Relaxed structures: P4/nmm HfSiS(001) on P213 CoSi(100)

8 cells of HfSiS(001) on 5 of CoSi(100), with [1-10] along [012]; the film is strained by −1.6% and −1.6% in the plane and +1.7% along its normal. The learned potential PET-MAD placed the film on the substrate, for up to three pairs of terminations. DFT then relaxed up to 6 Å on each side of the interface, with the rest of the substrate held and the rest of the film rigid, and the same atoms of each slab alone.

The strained slab of P4/nmm HfSiS(001) alone (32 Hf, 32 S and 32 Si atoms), relaxed in r2SCAN+rVV10:
96
Lattice="4.3759 8.7518 0 -8.7518 4.3759 0 0 0 28" pbc="T T F"
S -1.909 1.148 6.746
S -6.285 3.336 6.746
S -3.003 4.43 6.746
S 0.279 5.524 6.746
S -7.379 6.618 6.746
S -4.097 7.712 6.746
S -0.815 8.806 6.746
S -5.191 10.994 6.746
Hf -4.097 2.242 7.775
Hf -0.815 3.336 7.775
Hf -8.473 4.43 7.775
Hf -5.191 5.524 7.775
Hf -1.909 6.618 7.775
Hf 1.373 7.712 7.775
Hf -6.285 8.806 7.775
Hf -3.003 9.9 7.775
Si -0.268 1.695 9.918
Si -2.456 2.789 9.918
Si -4.644 3.883 9.918
Si 0.826 3.883 9.918
Si -6.832 4.977 9.918
Si -1.362 4.977 9.918
Si -3.55 6.071 9.918
Si 1.92 6.071 9.918
Si -5.738 7.165 9.918
Si -0.268 7.165 9.918
Si -2.456 8.259 9.918
Si 3.014 8.259 9.918
Si -4.644 9.353 9.918
Si 0.826 9.353 9.918
Si -1.362 10.447 9.918
Si -3.55 11.541 9.918
Hf -1.909 1.148 12.089
Hf -6.285 3.336 12.089
Hf -3.003 4.43 12.089
Hf 0.279 5.524 12.089
Hf -7.379 6.618 12.089
Hf -4.097 7.712 12.089
Hf -0.815 8.806 12.089
Hf -5.191 10.994 12.089
S -4.097 2.242 13.01
S -0.815 3.336 13.01
S -8.473 4.43 13.01
S -5.191 5.524 13.01
S -1.909 6.618 13.01
S 1.373 7.712 13.01
S -6.285 8.806 13.01
S -3.003 9.9 13.01
S -1.909 1.147 14.987
S -6.285 3.335 14.987
S -3.003 4.429 14.987
S 0.279 5.523 14.987
S -7.379 6.617 14.987
S -4.097 7.711 14.987
S -0.815 8.805 14.987
S -5.191 10.993 14.987
Hf -4.097 2.241 15.908
Hf -0.815 3.335 15.908
Hf -8.473 4.429 15.908
Hf -5.191 5.523 15.908
Hf -1.909 6.617 15.908
Hf 1.373 7.71 15.908
Hf -6.285 8.805 15.908
Hf -3.003 9.898 15.908
Si -0.27 1.695 18.045
Si -2.459 2.79 18.046
Si -4.646 3.883 18.045
Si 0.823 3.884 18.046
Si -6.835 4.978 18.046
Si -1.364 4.977 18.045
Si -3.553 6.072 18.046
Si 1.918 6.071 18.045
Si -5.74 7.165 18.045
Si -0.271 7.166 18.046
Si -2.458 8.259 18.045
Si 3.011 8.259 18.046
Si -4.647 9.354 18.046
Si 0.824 9.353 18.045
Si -1.365 10.447 18.046
Si -3.552 11.541 18.045
Hf -1.909 1.149 20.172
Hf -6.285 3.337 20.172
Hf -3.003 4.431 20.172
Hf 0.279 5.525 20.172
Hf -7.379 6.619 20.172
Hf -4.097 7.713 20.172
Hf -0.815 8.807 20.172
Hf -5.191 10.995 20.172
S -4.098 2.243 21.176
S -0.816 3.337 21.176
S -8.473 4.431 21.176
S -5.191 5.524 21.176
S -1.91 6.618 21.176
S 1.372 7.712 21.176
S -6.285 8.806 21.176
S -3.004 9.9 21.176
